Relaxed structures from a DFT study of C on O's site next to Ti on Ga's site in Ga2O3 (C2/m)

They can include metastable forms and reference structures, such as a clean host or a free molecule. Learned potentials proposed many of the starting structures, and made any amorphous part.

A periodic cell (CGa67O101Ti, charge -1), relaxed in DD-r2SCAN (26.5% exact exchange):
170
Lattice="-3.3153 -4.5262 -11.2031 -1.3831 -12.0698 5.6015 -10.7797 6.0349 -5.6015" pbc="T T T"
Ga -13.404 1.502 -15.14
O -12.942 -4.524 -13.4
O -12.952 -1.512 -13.389
O -12.964 1.493 -13.381
Ga -10.087 -3.009 -12.851
Ga -10.092 0.011 -12.844
O -9.109 -4.52 -12.564
O -9.106 -1.499 -12.56
Ga -13.288 -6.033 -12.245
Ga -13.289 -3.022 -12.245
Ga -13.297 -0.009 -12.227
O -11.418 -6.028 -11.574
O -11.416 -3.016 -11.564
O -11.416 -0.012 -11.554
O -5.353 -4.536 -11.531
O -13.459 -7.542 -10.852
O -13.459 -4.524 -10.864
O -7.381 -6.042 -10.836
O -7.372 -3.012 -10.837
O -13.464 -1.519 -10.842
Ga -11.582 -7.541 -10.158
Ga -5.513 -6.044 -10.152
Ga -11.575 -4.529 -10.167
Ga -5.514 -3.024 -10.152
Ga -11.581 -1.512 -10.164
Ga -11.584 1.511 -10.154
Ga -11.594 -10.553 -10.15
O -9.679 -7.552 -9.853
O -9.673 -4.522 -9.854
O -3.613 -6.039 -9.831
O -9.68 -1.513 -9.838
O -9.676 1.5 -9.839
Ga -8.696 -0.005 -9.553
Ga -8.7 -9.056 -9.549
Ga -8.71 -6.038 -9.548
Ga -8.697 -3.018 -9.545
O -11.945 -12.061 -9.001
O -11.931 -9.047 -9.005
O -5.843 -7.558 -9.012
O -11.875 -6.033 -9.041
O -5.855 -4.536 -9.003
O -11.915 -3.02 -9.021
O -5.814 -1.505 -9.006
O -11.915 -0.016 -9.009
O -11.916 2.96 -8.987
O -8.245 -12.072 -7.795
O -8.209 -9.07 -7.797
O -8.208 -6.037 -7.802
O -8.201 -3.007 -7.797
O -8.23 0.001 -7.796
Ga -5.396 -10.576 -7.262
Ga -11.454 -3.026 -7.257
Ga -11.473 -9.032 -7.236
Ga -5.397 -7.562 -7.249
Ga -11.464 -6.033 -7.24
Ga -5.405 -4.544 -7.244
Ga -5.349 -1.505 -7.24
Ga -11.458 -0.009 -7.25
Ga -11.468 2.994 -7.245
O -4.406 -12.082 -6.982
O -10.483 -10.555 -6.968
O -4.407 -9.068 -6.976
O -10.422 -7.562 -7.022
O -4.417 -6.053 -6.962
O -10.423 -4.507 -7.018
O -4.425 -3.045 -6.953
O -10.461 -1.512 -6.977
O -10.467 1.494 -6.945
O -10.482 4.508 -6.934
Ga -8.574 -7.548 -6.657
Ga -8.574 -4.525 -6.655
Ga -8.589 -13.578 -6.64
Ga -8.59 -10.563 -6.644
Ga -2.525 -3.032 -6.619
Ga -8.569 -1.507 -6.646
Ga -8.575 1.504 -6.638
O -6.714 -13.586 -5.974
O -6.718 -10.57 -5.963
O -12.802 -9.086 -5.957
O -6.725 -7.549 -5.961
O -6.727 -4.535 -5.951
O -6.696 -1.497 -5.96
O -6.703 1.509 -5.959
C -12.818 -6.058 -5.947
O -8.759 -6.04 -5.252
O -8.751 -12.077 -5.242
O -8.759 -9.066 -5.237
O -2.688 -4.569 -5.237
O -8.745 -3 -5.247
O -2.741 -1.671 -5.173
O -8.743 0.005 -5.246
O -8.753 3.015 -5.234
Ga -6.881 -12.073 -4.57
Ga -6.901 -9.052 -4.558
Ti -13.01 -7.377 -4.597
Ga -6.899 -6.033 -4.561
Ga -6.9 -3.019 -4.559
Ga -6.875 0.006 -4.567
Ga -6.893 3.027 -4.553
O -5.006 -15.113 -4.266
O -4.989 -12.07 -4.27
O -5.011 -9.028 -4.281
O -11.071 -7.544 -4.191
O -5.008 -6.03 -4.237
O -11.041 -4.503 -4.186
O -5.032 -3.042 -4.21
O -11.054 -1.498 -4.245
O -4.99 0.006 -4.222
O -11.066 1.511 -4.236
Ga -4.03 -13.598 -3.99
Ga -4.032 -10.54 -4.005
Ga -4.017 -7.536 -3.954
Ga -10.076 -6.022 -3.956
Ga -10.074 0.007 -3.959
Ga -10.085 -9.058 -3.943
Ga -4.009 -4.528 -3.95
Ga -10.066 -3.001 -3.946
Ga -4.054 -1.53 -3.924
Ga -10.086 3.019 -3.949
O -7.207 -10.568 -3.404
O -7.249 -7.539 -3.413
O -7.263 -4.529 -3.406
O -7.228 -1.501 -3.413
O -7.232 1.512 -3.408
O -3.619 -10.483 -2.253
O -3.637 -13.638 -2.23
O -9.624 -9.055 -2.182
O -3.579 -7.522 -2.195
O -9.631 -6.04 -2.183
O -3.569 -4.523 -2.185
O -9.613 -3.009 -2.183
O -3.584 -1.514 -2.168
O -3.573 1.51 -2.18
Ga -6.778 -1.502 -1.651
Ga -6.74 -10.564 -1.639
Ga -6.799 -7.527 -1.65
Ga -6.789 -4.517 -1.649
O -5.814 -9.023 -1.366
O -5.807 -6.024 -1.363
O -11.864 -4.53 -1.352
O -5.801 -3.014 -1.363
O -5.74 -12.067 -1.348
Ga -3.809 -12.042 -1.148
Ga -3.913 -9.031 -1.03
Ga -9.974 -7.544 -1.031
Ga -3.903 -6.028 -1.036
Ga -9.971 -4.523 -1.041
Ga -3.902 -3.02 -1.025
Ga -3.9 -0.001 -1.033
O -2.014 -8.971 -0.394
O -2.013 -6.018 -0.366
O -8.108 -4.524 -0.35
O -2.02 -3.02 -0.351
O -8.113 -7.533 -0.347
O -4.114 -10.423 0.371
O -4.068 -7.503 0.358
O -10.149 -6.033 0.369
O -4.062 -4.524 0.359
Ga -2.176 -10.577 0.95
Ga -2.175 -7.55 1.018
Ga -2.182 -4.533 1.03
O -6.401 -9.033 1.391
O -6.382 -6.031 1.372
Ga -5.391 -7.539 1.645
Ga -5.395 -10.541 1.653
O -2.499 -9.071 2.157
O -2.519 -6.045 2.178
O -2.62 -12.087 2.309
Ga -2.078 -9.068 3.921
Ga -2.067 -12.081 4.031

A periodic cell (CGa67O101Ti, charge +3), relaxed in r2SCAN:
170
Lattice="-3.3555 -4.5596 -11.2827 -1.3864 -12.1589 5.6413 -10.8701 6.0794 -5.6413" pbc="T T T"
Ga -13.566 1.505 -15.254
Ga -13.538 -1.511 -15.247
O -13.065 -4.543 -13.493
O -13.051 -1.518 -13.483
O -13.04 1.526 -13.499
Ga -10.146 0.021 -12.957
Ga -10.16 -3.025 -12.939
O -9.186 -4.557 -12.636
O -9.166 -1.502 -12.65
Ga -13.436 -6.051 -12.33
Ga -13.377 -3.042 -12.324
Ga -13.347 0.014 -12.335
O -5.39 -4.548 -11.657
O -11.548 -6.058 -11.647
O -11.486 -3.054 -11.626
O -11.473 0.007 -11.65
O -7.426 -6.092 -11.032
O -13.617 -7.601 -10.93
O -13.572 -4.551 -10.933
O -7.449 -3.057 -10.927
O -13.545 -1.523 -10.933
Ga -11.776 -7.599 -10.262
Ga -5.588 -5.996 -10.307
Ga -11.737 -10.653 -10.242
Ga -11.66 -4.582 -10.242
Ga -5.579 -3.025 -10.23
Ga -11.65 -1.549 -10.244
Ga -11.662 1.51 -10.239
O -9.895 -7.626 -10.112
Ga -8.907 -9.128 -9.873
O -9.751 -1.585 -9.88
O -9.744 1.487 -9.938
O -3.738 -6.101 -9.827
O -9.717 -4.669 -9.812
Ga -8.758 -6.224 -9.722
Ga -8.753 -3.111 -9.589
Ga -8.803 -0.052 -9.575
O -12.046 -12.153 -9.068
O -12.053 -9.123 -9.089
O -12.073 -6.082 -9.086
O -5.983 -4.553 -9.084
O -12.011 -3.07 -9.08
O -12.005 -0.023 -9.099
O -11.988 3.03 -9.07
O -5.929 -1.529 -9.047
O -6.346 -7.316 -8.664
C -7.722 -7.267 -8.336
O -8.212 -8.635 -8.176
O -8.302 -12.153 -7.818
O -8.308 -3.044 -7.797
O -8.312 0.02 -7.821
Ga -5.46 -13.662 -7.3
Ga -5.466 -10.617 -7.344
Ga -11.58 -9.108 -7.333
Ga -11.616 -6.053 -7.329
Ga -5.452 -4.553 -7.325
Ga -11.562 -3.049 -7.308
Ga -5.447 -1.525 -7.276
Ga -11.543 -0.024 -7.335
Ga -11.573 3.034 -7.282
O -10.503 -10.592 -7.069
O -10.525 -7.56 -7.112
Ga -5.344 -7.561 -7.072
O -4.479 -12.131 -7.035
O -4.44 -9.114 -7.038
O -4.402 -6.028 -6.971
O -10.524 -4.584 -7.048
O -4.458 -3.049 -7.012
O -10.561 -1.538 -7.002
O -10.594 1.51 -6.985
O -10.601 4.559 -6.989
Ga -8.657 -13.731 -6.686
Ga -2.534 -3.042 -6.699
Ga -8.66 -1.464 -6.666
Ga -8.677 1.538 -6.659
Ga -8.697 -10.809 -6.515
Ti -8.7 -7.585 -6.532
Ga -8.723 -4.356 -6.484
O -6.833 -4.646 -6.05
O -6.787 -13.669 -5.983
O -6.816 -10.581 -6.041
O -12.87 -9.111 -6.008
O -12.897 -6.085 -6.006
O -6.788 -1.524 -5.971
O -6.788 1.532 -5.985
O -6.765 -7.612 -5.873
O -8.883 -6.039 -5.356
O -8.842 -9.165 -5.338
O -2.662 -4.548 -5.289
O -2.691 -1.531 -5.298
O -8.851 0.027 -5.262
O -8.86 3.046 -5.27
O -8.829 -12.206 -5.22
O -8.842 -2.972 -5.197
Ga -13.068 -7.611 -4.602
Ga -6.95 0.028 -4.568
Ga -6.946 3.048 -4.58
Ga -6.928 -12.19 -4.542
Ga -6.887 -9.135 -4.528
Ga -6.88 -6.065 -4.537
Ga -6.926 -2.98 -4.531
O -5.068 -15.212 -4.259
O -5.038 -12.156 -4.273
O -4.999 -9.119 -4.272
O -11.121 -7.61 -4.342
O -4.994 -6.089 -4.251
O -11.158 -4.53 -4.305
O -5.029 -3.052 -4.289
O -11.2 -1.483 -4.262
O -5.038 -0.003 -4.265
O -11.236 1.552 -4.212
Ga -4.071 -13.694 -3.972
Ga -4.015 -10.653 -3.978
Ga -10.191 -9.144 -3.955
Ga -3.984 -7.611 -3.972
Ga -10.227 -6.06 -3.959
Ga -4.004 -4.555 -4.004
Ga -4.037 -1.52 -4.011
Ga -10.195 0.03 -3.97
Ga -10.225 -2.994 -3.925
O -7.313 -4.552 -3.463
O -7.298 -10.64 -3.433
O -7.336 -7.589 -3.419
O -7.302 -1.486 -3.411
O -7.292 1.54 -3.42
O -3.523 -1.533 -2.252
O -3.575 -13.685 -2.211
O -3.569 -10.65 -2.204
O -9.717 -9.117 -2.199
O -3.557 -7.619 -2.203
O -9.732 -6.08 -2.212
O -3.533 -4.563 -2.23
O -9.716 -3.024 -2.183
O -3.554 1.508 -2.223
Ga -6.874 -4.55 -1.675
Ga -6.836 -10.64 -1.642
Ga -6.848 -7.595 -1.638
Ga -6.841 -1.507 -1.64
O -5.844 -12.161 -1.374
O -5.844 -9.113 -1.39
O -5.854 -6.061 -1.377
O -11.981 -4.545 -1.388
O -5.84 -3.045 -1.445
Ga -3.932 -12.168 -1.055
Ga -3.933 -9.138 -1.05
Ga -3.94 -6.099 -1.107
Ga -3.929 -3.037 -1.118
Ga -3.923 -0.011 -1.096
Ga -10.075 -7.597 -1.036
Ga -10.089 -4.558 -1.046
O -2.029 -9.134 -0.365
O -2.037 -6.116 -0.412
O -8.212 -4.596 -0.382
O -8.191 -7.6 -0.349
O -2.028 -3.058 -0.261
O -4.092 -10.647 0.35
O -4.098 -7.595 0.349
O -4.079 -4.544 0.301
O -10.268 -6.096 0.361
Ga -2.182 -4.686 0.879
Ga -2.215 -10.639 1.04
Ga -2.229 -7.626 1.038
O -6.416 -9.114 1.383
O -6.449 -6.117 1.395
Ga -5.432 -10.641 1.647
Ga -5.409 -7.611 1.681
O -2.511 -12.168 2.186
O -2.571 -9.121 2.205
O -2.604 -6.042 2.167
Ga -2.085 -12.151 3.965

A periodic cell (CGa67O101Ti, charge +1), relaxed in r2SCAN:
170
Lattice="-3.3555 -4.5596 -11.2827 -1.3864 -12.1589 5.6413 -10.8701 6.0794 -5.6413" pbc="T T T"
Ga -13.533 1.511 -15.27
O -13.042 -4.573 -13.48
O -13.058 -1.526 -13.491
O -13.074 1.507 -13.499
Ga -10.182 -0.019 -12.954
Ga -10.186 -3.048 -12.947
O -9.189 -4.567 -12.657
O -9.183 -1.536 -12.665
Ga -13.398 -6.086 -12.313
Ga -13.386 -3.049 -12.327
Ga -13.401 -0.006 -12.331
O -11.514 -6.093 -11.607
O -5.389 -4.57 -11.648
O -11.514 -3.046 -11.636
O -11.517 -0.005 -11.648
O -13.571 -7.607 -10.898
O -7.442 -6.088 -10.934
O -13.56 -4.578 -10.909
O -7.444 -3.05 -10.929
O -13.568 -1.523 -10.929
Ga -11.692 1.522 -10.251
Ga -11.691 -10.631 -10.208
Ga -11.708 -7.599 -10.188
Ga -5.552 -6.089 -10.238
Ga -11.688 -4.566 -10.2
Ga -5.561 -3.049 -10.236
Ga -11.682 -1.52 -10.241
O -3.644 -6.091 -9.928
O -9.772 -4.548 -9.905
O -9.774 -1.522 -9.91
O -9.761 1.524 -9.947
O -9.79 -7.604 -9.818
Ga -8.792 -9.138 -9.676
Ga -8.795 -6.068 -9.676
Ga -8.772 -3.032 -9.618
Ga -8.785 -0.007 -9.626
O -12.055 -12.162 -9.083
O -5.915 -7.607 -9.068
O -5.921 -4.576 -9.081
O -12.043 -3.031 -9.075
O -5.914 -1.529 -9.078
O -12.026 0.012 -9.085
O -11.936 3.08 -9.096
O -11.991 -9.117 -9.016
O -11.99 -6.084 -9.01
O -8.294 -12.178 -7.852
O -8.363 -9.109 -7.867
O -8.365 -6.093 -7.865
O -8.316 0.016 -7.854
O -8.299 -3.023 -7.845
Ga -5.44 -13.682 -7.301
Ga -5.423 -10.656 -7.307
Ga -5.39 -7.612 -7.308
Ga -5.443 -4.563 -7.31
Ga -11.573 -3.023 -7.303
Ga -5.458 -1.521 -7.302
Ga -11.571 0.008 -7.307
Ga -11.559 3.05 -7.3
Ga -11.531 -9.11 -7.222
Ga -11.534 -6.091 -7.217
O -10.556 4.566 -7.05
O -4.434 -12.172 -7.014
O -10.554 -10.681 -7.026
O -4.428 -9.139 -7.011
O -4.443 -6.078 -7.015
O -10.559 -4.52 -7.017
O -4.466 -3.041 -7.017
O -10.575 -1.506 -7.016
O -10.577 1.526 -7.022
Ga -8.66 -13.7 -6.694
Ga -8.66 -10.695 -6.672
Ti -8.607 -7.601 -6.744
Ga -8.668 -4.507 -6.666
Ga -2.565 -3.057 -6.713
Ga -8.67 -1.499 -6.688
Ga -8.675 1.531 -6.7
C -10.613 -7.6 -6.357
O -6.776 -13.69 -5.999
O -6.767 -10.652 -6.016
O -12.979 -9.156 -5.994
O -6.746 -7.605 -5.995
O -12.98 -6.042 -5.989
O -6.778 -4.555 -6.009
O -6.788 -1.51 -5.992
O -6.797 1.542 -6.014
O -8.824 -12.174 -5.279
O -8.738 -9.161 -5.271
O -8.742 -6.043 -5.265
O -2.718 -4.57 -5.279
O -8.833 -3.027 -5.269
O -2.763 -1.518 -5.285
O -8.84 0.008 -5.284
O -8.839 3.046 -5.306
O -10.984 -7.598 -4.844
Ga -13.182 -7.598 -4.664
Ga -6.938 -12.173 -4.591
Ga -6.898 -9.138 -4.563
Ga -6.904 -6.061 -4.557
Ga -6.954 -3.029 -4.584
Ga -6.966 0.007 -4.589
Ga -6.951 3.043 -4.6
O -5.042 -15.209 -4.27
O -5.035 -12.162 -4.27
O -5.011 -9.121 -4.271
O -5.019 -6.084 -4.26
O -11.15 -4.559 -4.295
O -5.054 -3.046 -4.255
O -11.166 -1.515 -4.26
O -5.064 0.013 -4.263
O -11.158 1.518 -4.262
Ga -4.057 -13.687 -3.973
Ga -4.034 -10.649 -3.978
Ga -10.102 -9.167 -4.032
Ga -4.018 -7.602 -3.975
Ga -10.104 -6.028 -4.023
Ga -4.042 -4.556 -3.98
Ga -10.176 -3.028 -3.966
Ga -4.091 -1.513 -3.977
Ga -10.166 0 -3.969
Ga -10.16 3.035 -3.982
O -7.284 -10.65 -3.43
O -7.276 -7.6 -3.431
O -7.29 -4.548 -3.415
O -7.304 -1.516 -3.423
O -7.313 1.528 -3.437
O -9.749 -9.083 -2.257
O -3.6 -13.68 -2.201
O -3.591 -10.63 -2.205
O -3.565 -7.597 -2.202
O -9.743 -6.103 -2.247
O -3.558 -4.551 -2.211
O -9.695 -3.05 -2.195
O -3.568 -1.521 -2.219
O -3.558 1.506 -2.216
Ga -6.829 -10.634 -1.654
Ga -6.819 -7.59 -1.653
Ga -6.828 -4.551 -1.642
Ga -6.84 -1.521 -1.65
O -5.854 -12.159 -1.368
O -5.836 -9.114 -1.371
O -5.826 -6.069 -1.371
O -11.958 -4.56 -1.374
O -5.838 -3.034 -1.331
Ga -3.954 -12.146 -1.065
Ga -3.914 -6.078 -1.055
Ga -3.916 -3.038 -1.061
Ga -3.921 -0.004 -1.058
Ga -3.927 -9.116 -1.042
Ga -10.048 -7.594 -1.039
Ga -10.054 -4.561 -1.04
O -2.039 -9.114 -0.357
O -8.173 -7.592 -0.369
O -2.034 -6.073 -0.358
O -2.03 -3.038 -0.362
O -8.17 -4.569 -0.341
O -4.112 -10.625 0.37
O -4.089 -7.595 0.359
O -10.217 -6.07 0.354
O -4.084 -4.555 0.35
Ga -2.213 -10.639 1.037
Ga -2.204 -7.602 1.047
Ga -2.193 -4.565 1.046
O -6.434 -9.114 1.377
O -6.42 -6.095 1.372
Ga -5.447 -10.634 1.661
Ga -5.421 -7.611 1.662
O -2.452 -12.196 2.188
O -2.541 -9.129 2.205
O -2.56 -6.078 2.208
Ga -2.077 -12.158 3.984

A periodic cell (CGa67O101Ti, charge -1), relaxed in r2SCAN:
170
Lattice="-3.3555 -4.5596 -11.2827 -1.3864 -12.1589 5.6413 -10.8701 6.0794 -5.6413" pbc="T T T"
Ga -13.527 1.513 -15.244
O -13.052 -4.558 -13.495
O -13.061 -1.523 -13.484
O -13.072 1.504 -13.475
Ga -10.182 -3.032 -12.945
Ga -10.186 0.011 -12.938
O -9.197 -4.554 -12.656
O -9.192 -1.511 -12.652
Ga -13.408 -6.078 -12.333
Ga -13.409 -3.045 -12.333
Ga -13.416 -0.009 -12.316
O -11.522 -6.073 -11.654
O -5.41 -4.57 -11.607
O -11.519 -3.038 -11.645
O -11.519 -0.012 -11.635
O -13.578 -7.598 -10.93
O -7.453 -6.087 -10.915
O -13.578 -4.557 -10.943
O -7.444 -3.035 -10.917
O -13.582 -1.53 -10.922
Ga -11.696 -10.63 -10.22
Ga -11.684 -7.596 -10.228
Ga -5.57 -6.089 -10.221
Ga -11.678 -4.562 -10.238
Ga -5.569 -3.046 -10.222
Ga -11.683 -1.523 -10.236
Ga -11.685 1.524 -10.228
O -9.766 -7.607 -9.922
O -3.654 -6.084 -9.898
O -9.76 -4.555 -9.923
O -9.768 -1.523 -9.906
O -9.763 1.512 -9.907
Ga -8.78 -9.123 -9.614
Ga -8.791 -6.083 -9.613
Ga -8.777 -3.04 -9.611
Ga -8.775 -0.005 -9.619
O -12.057 -12.15 -9.065
O -12.043 -9.113 -9.068
O -5.91 -7.614 -9.076
O -11.987 -6.076 -9.105
O -5.922 -4.569 -9.066
O -12.027 -3.042 -9.086
O -5.88 -1.516 -9.071
O -12.028 -0.014 -9.075
O -12.023 2.989 -9.055
O -8.309 -12.162 -7.851
O -8.274 -9.137 -7.853
O -8.273 -6.082 -7.857
O -8.266 -3.029 -7.853
O -8.294 0.002 -7.851
Ga -5.447 -10.654 -7.316
Ga -11.573 -9.099 -7.287
Ga -5.449 -7.617 -7.302
Ga -11.57 -6.075 -7.29
Ga -5.454 -4.576 -7.297
Ga -11.549 -3.048 -7.312
Ga -5.399 -1.515 -7.293
Ga -11.556 -0.009 -7.305
Ga -11.567 3.016 -7.3
O -10.514 -7.615 -7.074
O -10.513 -4.541 -7.07
O -4.45 -12.172 -7.035
O -10.573 -10.632 -7.02
O -4.451 -9.135 -7.029
O -4.461 -6.097 -7.013
O -4.465 -3.066 -7.004
O -10.551 -1.522 -7.029
O -10.557 1.506 -6.998
O -10.572 4.54 -6.984
Ga -8.664 -13.679 -6.689
Ga -8.666 -10.642 -6.693
Ga -8.652 -7.604 -6.706
Ga -8.65 -4.558 -6.704
Ga -2.55 -3.053 -6.664
Ga -8.644 -1.518 -6.695
Ga -8.649 1.516 -6.687
O -6.773 -13.687 -6.015
O -6.778 -10.648 -6.004
O -12.909 -9.154 -5.996
O -6.785 -7.605 -6.001
C -12.924 -6.103 -5.987
O -6.786 -4.568 -5.991
O -6.755 -1.508 -6.001
O -6.761 1.52 -6
O -8.826 -12.166 -5.283
O -8.835 -9.131 -5.277
O -8.834 -6.085 -5.292
O -2.716 -4.601 -5.275
O -8.82 -3.022 -5.288
O -8.818 0.005 -5.286
O -8.828 3.037 -5.274
O -2.769 -1.677 -5.211
Ga -6.939 -12.162 -4.602
Ga -6.96 -9.119 -4.59
Ti -13.119 -7.428 -4.605
Ga -6.959 -6.078 -4.593
Ga -6.96 -3.042 -4.591
Ga -6.934 0.006 -4.599
Ga -6.95 3.049 -4.584
O -5.049 -15.224 -4.293
O -5.032 -12.159 -4.298
O -5.056 -9.095 -4.31
O -5.053 -6.075 -4.265
O -11.145 -1.511 -4.275
O -11.157 1.521 -4.266
O -11.164 -7.599 -4.217
O -11.13 -4.539 -4.215
O -5.078 -3.066 -4.238
O -5.034 0.005 -4.25
Ga -4.065 -13.698 -4.012
Ga -4.068 -10.618 -4.029
Ga -10.169 -9.124 -3.969
Ga -4.054 -7.592 -3.981
Ga -10.155 -6.068 -3.981
Ga -4.046 -4.562 -3.976
Ga -10.148 -3.025 -3.972
Ga -4.091 -1.543 -3.951
Ga -10.157 0.007 -3.986
Ga -10.169 3.041 -3.975
O -7.276 -10.646 -3.429
O -7.32 -7.595 -3.438
O -7.334 -4.563 -3.431
O -7.298 -1.512 -3.439
O -7.301 1.523 -3.434
O -3.639 -10.56 -2.267
O -3.654 -13.737 -2.242
O -9.692 -9.121 -2.197
O -3.6 -7.577 -2.211
O -9.7 -6.085 -2.196
O -3.589 -4.555 -2.201
O -9.681 -3.031 -2.198
O -3.606 -1.526 -2.184
O -3.594 1.52 -2.196
Ga -6.793 -10.643 -1.654
Ga -6.853 -7.583 -1.664
Ga -6.844 -4.551 -1.664
Ga -6.833 -1.514 -1.666
O -5.785 -12.156 -1.36
O -5.86 -9.09 -1.378
O -5.854 -6.068 -1.375
O -11.957 -4.563 -1.363
O -5.848 -3.037 -1.375
Ga -3.837 -12.131 -1.147
Ga -3.945 -9.097 -1.041
Ga -10.052 -7.6 -1.038
Ga -3.934 -6.072 -1.046
Ga -10.049 -4.556 -1.048
Ga -3.935 -3.042 -1.034
Ga -3.934 -0.001 -1.041
O -2.029 -9.039 -0.397
O -2.029 -6.064 -0.367
O -2.036 -3.042 -0.352
O -8.175 -7.589 -0.346
O -8.171 -4.557 -0.35
O -4.144 -10.509 0.368
O -4.099 -7.562 0.357
O -10.227 -6.077 0.37
O -4.094 -4.559 0.359
Ga -2.185 -10.656 0.949
Ga -2.19 -7.607 1.025
Ga -2.197 -4.567 1.038
O -6.447 -9.1 1.402
O -6.428 -6.075 1.383
Ga -5.433 -10.62 1.665
Ga -5.43 -7.594 1.658
O -2.522 -9.142 2.168
O -2.545 -6.09 2.192
O -2.645 -12.177 2.336
Ga -2.09 -9.136 3.945
Ga -2.075 -12.17 4.067
